Relaxed structures: Pm-3m YB6(111) on F-43m AlAs(110)

4 cells of YB6(111) on 5 of AlAs(110), with [10-1] along [001]; the film is strained by +0.1% and −1.9% in the plane and +1.1% along its normal. The learned potential PET-MAD placed the film on the substrate, for up to three pairs of terminations. DFT then relaxed up to 6 Å on each side of the interface, with the rest of the substrate held and the rest of the film rigid, and the same atoms of each slab alone.

The interface (45 Al, 45 As, 120 B and 20 Y atoms), relaxed in r2SCAN+rVV10:
230
Lattice="0 5.6672 0 -20.0365 0 0 0 0 43.2" pbc="T T F"
As -18.037 4.08 7.415
As -14.03 4.08 7.415
As -10.022 4.08 7.415
As -6.015 4.08 7.415
As -2.008 4.08 7.415
Al -16.033 5.238 8.094
Al -12.025 5.238 8.094
Al -8.018 5.238 8.094
Al -4.011 5.238 8.094
Al -0.003 5.238 8.094
Al -18.032 2.849 9.537
Al -14.025 2.849 9.537
Al -10.018 2.849 9.537
Al -6.01 2.849 9.537
Al -2.003 2.849 9.537
As -16.03 1.425 9.65
As -12.023 1.425 9.65
As -8.015 1.425 9.65
As -4.008 1.425 9.65
As -0.001 1.425 9.65
As -18.032 4.222 11.613
As -14.025 4.222 11.613
As -10.017 4.222 11.613
As -6.01 4.222 11.613
As -2.003 4.222 11.613
Al -16.028 5.653 11.653
Al -12.02 5.653 11.653
Al -8.013 5.653 11.653
Al -4.006 5.653 11.653
Al 0.002 5.653 11.653
As -16.029 1.417 13.636
As -12.022 1.417 13.636
As -8.015 1.417 13.636
As -4.007 1.417 13.636
As 0 1.417 13.636
Al -18.033 2.834 13.636
Al -14.026 2.834 13.636
Al -10.018 2.834 13.636
Al -6.011 2.834 13.636
Al -2.004 2.834 13.636
Al -16.029 0 15.64
Al -12.022 0 15.64
Al -8.015 0 15.64
Al -4.007 0 15.64
Al 0 0 15.64
As -18.033 4.25 15.64
As -14.026 4.25 15.64
As -10.018 4.25 15.64
As -6.011 4.25 15.64
As -2.004 4.25 15.64
As -16.029 1.417 17.643
As -12.022 1.417 17.643
As -8.015 1.417 17.643
As -4.007 1.417 17.643
As 0 1.417 17.643
Al -18.033 2.834 17.643
Al -14.026 2.834 17.643
Al -10.018 2.834 17.643
Al -6.011 2.834 17.643
Al -2.004 2.834 17.643
As -14.029 4.221 19.649
As -10.014 4.241 19.65
As -6.032 4.246 19.616
As -18.053 4.291 19.62
As -2.016 4.264 19.649
Al -12.036 5.647 19.646
Al -4.02 5.636 19.605
Al -8.011 5.655 19.645
Al -16.032 0.003 19.661
Al -0.029 0.034 19.658
As -4.055 1.448 21.535
Al -9.974 2.685 21.529
As -0.078 1.573 21.591
Al -14.029 2.761 21.637
Al -6.072 2.796 21.571
Al -18.075 2.894 21.623
As -11.987 1.33 21.697
As -7.998 1.275 21.726
As -16.089 1.445 21.651
Al -2.115 2.918 21.698
Al -0.139 0.084 23.476
As -14.061 4.258 23.502
As -5.955 4.127 23.605
As -18.178 4.312 23.588
Al -11.892 5.388 23.62
Al -16.085 0.028 23.657
Al -4.312 0.404 23.678
As -2.182 4.432 23.673
As -9.856 3.516 23.869
Al -7.711 0.117 23.984
B -9.432 5.049 25.327
B -6.263 1.258 25.43
B -5.917 2.926 25.366
B -19.486 4.565 25.442
B -10.979 0.128 25.473
B -4.583 1.767 25.452
B -1.061 4.014 25.477
B -11.035 4.117 25.458
B -0.654 0.083 25.641
B -16.045 1.093 25.596
B -14.65 1.973 25.719
B -16.086 2.721 25.814
Y -8.841 2.001 26.185
Y -18.841 2.082 26.22
Y -3.9 4.59 26.227
Y -14.205 4.656 26.272
B -3.226 1.865 26.427
B -13.187 2.026 26.44
B -6.726 0.076 26.508
B -1.59 1.14 26.476
B -11.668 1.195 26.483
B -1.729 2.873 26.499
B -11.694 2.954 26.489
B -6.656 3.967 26.49
B -8.213 4.798 26.465
B -16.808 5.628 26.533
B -18.296 4.74 26.581
B -16.774 3.896 26.655
B -7.769 0.001 27.912
B -2.667 1.05 27.889
B -12.725 1.165 27.899
B -11.221 2.05 27.929
B -1.24 2.038 27.947
B -2.8 2.78 27.91
B -12.728 2.906 27.911
B -7.694 3.932 27.911
B -6.219 4.855 27.933
B -17.81 0.033 27.972
Y -5.5 1.922 28.004
B -17.811 3.978 28.048
B -16.307 4.832 28.043
Y -10.567 4.919 28.017
Y -0.565 4.9 28.208
Y -15.731 1.913 28.469
B -13.428 0.056 28.916
B -18.487 1.137 28.941
B -8.435 1.105 28.928
B -9.916 2.017 28.916
B -8.387 2.845 28.923
B -3.45 3.897 28.93
B -13.442 3.979 28.921
B -4.921 4.827 28.923
B -3.377 5.639 28.903
B -19.986 2.02 28.951
B -18.48 2.866 28.991
B -14.958 4.846 28.963
B -4.411 0.025 30.339
B -9.443 1.122 30.341
B -9.421 2.862 30.344
B -12.932 4.839 30.348
B -14.431 0.036 30.359
B -19.479 1.125 30.366
B -17.971 1.978 30.382
B -7.928 1.978 30.357
B -19.478 2.843 30.382
B -14.431 3.963 30.36
B -4.439 3.957 30.354
B -2.917 4.801 30.35
Y -12.283 1.991 30.866
Y -2.265 1.991 30.866
Y -17.292 4.825 30.866
Y -7.274 4.825 30.866
B -10.122 0.015 31.337
B -0.104 0.015 31.337
B -15.134 1.125 31.335
B -5.116 1.125 31.335
B -16.633 1.989 31.328
B -6.615 1.989 31.328
B -15.132 2.849 31.337
B -5.113 2.849 31.337
B -10.125 3.958 31.335
B -0.106 3.958 31.335
B -11.624 4.823 31.328
B -1.606 4.823 31.328
B -11.133 0.025 32.742
B -1.115 0.025 32.742
B -16.148 1.115 32.742
B -6.129 1.115 32.742
B -14.629 1.985 32.746
B -4.611 1.985 32.746
B -16.142 2.858 32.742
B -6.124 2.858 32.742
B -11.139 3.949 32.742
B -1.12 3.949 32.742
B -19.638 4.819 32.746
B -9.62 4.819 32.746
Y -18.931 1.993 33.208
Y -8.913 1.993 33.208
Y -13.922 4.827 33.208
Y -3.903 4.827 33.208
B -16.834 0.008 33.702
B -6.816 0.008 33.702
B -11.82 1.131 33.703
B -1.802 1.131 33.703
B -13.312 1.983 33.691
B -3.293 1.983 33.691
B -11.825 2.842 33.702
B -1.807 2.842 33.702
B -16.829 3.965 33.703
B -6.811 3.965 33.703
B -18.321 4.817 33.691
B -8.303 4.817 33.691
B -17.832 0.001 35.15
B -7.814 0.001 35.15
B -12.818 1.131 35.148
B -2.8 1.131 35.148
B -12.823 2.834 35.15
B -2.804 2.834 35.15
B -17.828 3.965 35.148
B -7.809 3.965 35.148
B -11.351 1.99 35.158
B -1.333 1.99 35.158
B -16.36 4.824 35.158
B -6.342 4.824 35.158
Y -15.621 1.986 35.31
Y -5.603 1.986 35.31
Y -10.612 4.819 35.31
Y -0.594 4.819 35.31
B -18.585 1.185 35.906
B -8.566 1.185 35.906
B -19.96 1.989 35.909
B -9.942 1.989 35.909
B -18.574 2.781 35.907
B -8.556 2.781 35.907
B -13.576 4.018 35.906
B -3.557 4.018 35.906
B -14.951 4.822 35.909
B -4.933 4.822 35.909
B -13.565 5.615 35.907
B -3.546 5.615 35.907

The strained slab of Pm-3m YB6(111) alone (120 B and 20 Y atoms), relaxed in r2SCAN+rVV10:
140
Lattice="0 5.6672 0 -20.0365 0 0 0 0 24" pbc="T T F"
B -16.007 1.164 6.839
B -5.989 1.164 6.839
B -14.624 1.97 6.823
B -4.605 1.97 6.823
B -16.006 2.777 6.84
B -5.988 2.777 6.839
B -10.998 3.998 6.839
B -0.98 3.998 6.839
B -19.633 4.804 6.823
B -9.614 4.804 6.823
B -10.997 5.611 6.84
B -0.979 5.611 6.839
Y -18.989 1.971 7.452
Y -8.97 1.97 7.452
Y -13.98 4.804 7.452
Y -3.961 4.804 7.452
B -13.232 1.971 7.636
B -3.213 1.971 7.636
B -18.241 4.804 7.636
B -8.222 4.804 7.636
B -16.752 0 7.657
B -6.733 0 7.657
B -11.743 1.108 7.658
B -1.724 1.107 7.658
B -11.742 2.834 7.658
B -1.724 2.833 7.657
B -16.752 3.941 7.658
B -6.733 3.941 7.658
B -17.773 0.003 9.092
B -7.755 0.003 9.092
B -12.765 1.106 9.092
B -2.747 1.106 9.092
B -11.259 1.97 9.112
B -1.241 1.97 9.112
B -12.764 2.836 9.092
B -2.746 2.836 9.092
B -17.774 3.939 9.092
B -7.756 3.939 9.092
B -16.269 4.804 9.112
B -6.25 4.804 9.112
Y -15.617 1.971 9.589
Y -5.598 1.971 9.589
Y -10.607 4.805 9.589
Y -0.589 4.804 9.589
B -13.446 0.009 10.086
B -3.428 0.009 10.087
B -18.454 1.099 10.087
B -8.436 1.099 10.087
B -19.97 1.97 10.088
B -9.951 1.97 10.088
B -18.455 2.843 10.087
B -8.437 2.843 10.087
B -13.445 3.933 10.087
B -3.427 3.933 10.087
B -14.961 4.804 10.088
B -4.942 4.804 10.088
B -14.455 0.003 11.504
B -4.437 0.003 11.504
B -19.463 1.105 11.505
B -9.445 1.105 11.505
B -17.958 1.972 11.508
B -7.94 1.972 11.508
B -19.465 2.836 11.504
B -9.446 2.836 11.504
B -14.454 3.938 11.505
B -4.436 3.938 11.505
B -12.949 4.806 11.508
B -2.931 4.806 11.508
Y -12.291 1.975 12.007
Y -2.272 1.975 12.007
Y -17.3 4.808 12.007
Y -7.282 4.808 12.007
B -15.142 1.108 12.476
B -5.123 1.108 12.476
B -16.641 1.973 12.469
B -6.622 1.973 12.469
B -15.139 2.832 12.478
B -5.121 2.832 12.478
B -10.132 3.942 12.476
B -0.114 3.942 12.476
B -11.632 4.806 12.469
B -1.613 4.806 12.469
B -10.13 5.666 12.478
B -0.112 5.666 12.478
B -11.141 0.008 13.883
B -1.123 0.008 13.883
B -16.155 1.098 13.883
B -6.137 1.098 13.883
B -14.637 1.968 13.887
B -4.618 1.968 13.887
B -16.15 2.842 13.883
B -6.132 2.842 13.883
B -11.146 3.932 13.883
B -1.128 3.932 13.883
B -19.646 4.802 13.887
B -9.627 4.802 13.887
Y -18.939 1.977 14.349
Y -8.92 1.977 14.349
Y -13.929 4.81 14.349
Y -3.911 4.81 14.349
B -11.828 1.114 14.844
B -1.81 1.114 14.844
B -13.319 1.967 14.832
B -3.301 1.967 14.832
B -11.833 2.825 14.844
B -1.815 2.825 14.844
B -16.837 3.948 14.844
B -6.819 3.948 14.844
B -18.328 4.8 14.832
B -8.31 4.8 14.832
B -16.842 5.659 14.844
B -6.824 5.659 14.844
B -12.826 1.115 16.289
B -2.808 1.115 16.289
B -11.358 1.973 16.299
B -1.34 1.973 16.299
B -12.83 2.818 16.291
B -2.812 2.818 16.291
B -17.835 3.948 16.289
B -7.817 3.948 16.289
B -16.368 4.807 16.299
B -6.349 4.807 16.299
B -17.84 5.651 16.291
B -7.821 5.651 16.291
Y -15.629 1.969 16.451
Y -5.611 1.969 16.451
Y -10.62 4.803 16.451
Y -0.602 4.803 16.451
B -18.593 1.168 17.047
B -8.574 1.168 17.047
B -18.581 2.764 17.048
B -8.563 2.764 17.048
B -13.583 4.001 17.047
B -3.565 4.001 17.047
B -13.572 5.598 17.048
B -3.554 5.598 17.048
B -19.968 1.972 17.05
B -9.949 1.972 17.05
B -14.958 4.806 17.05
B -4.94 4.806 17.05
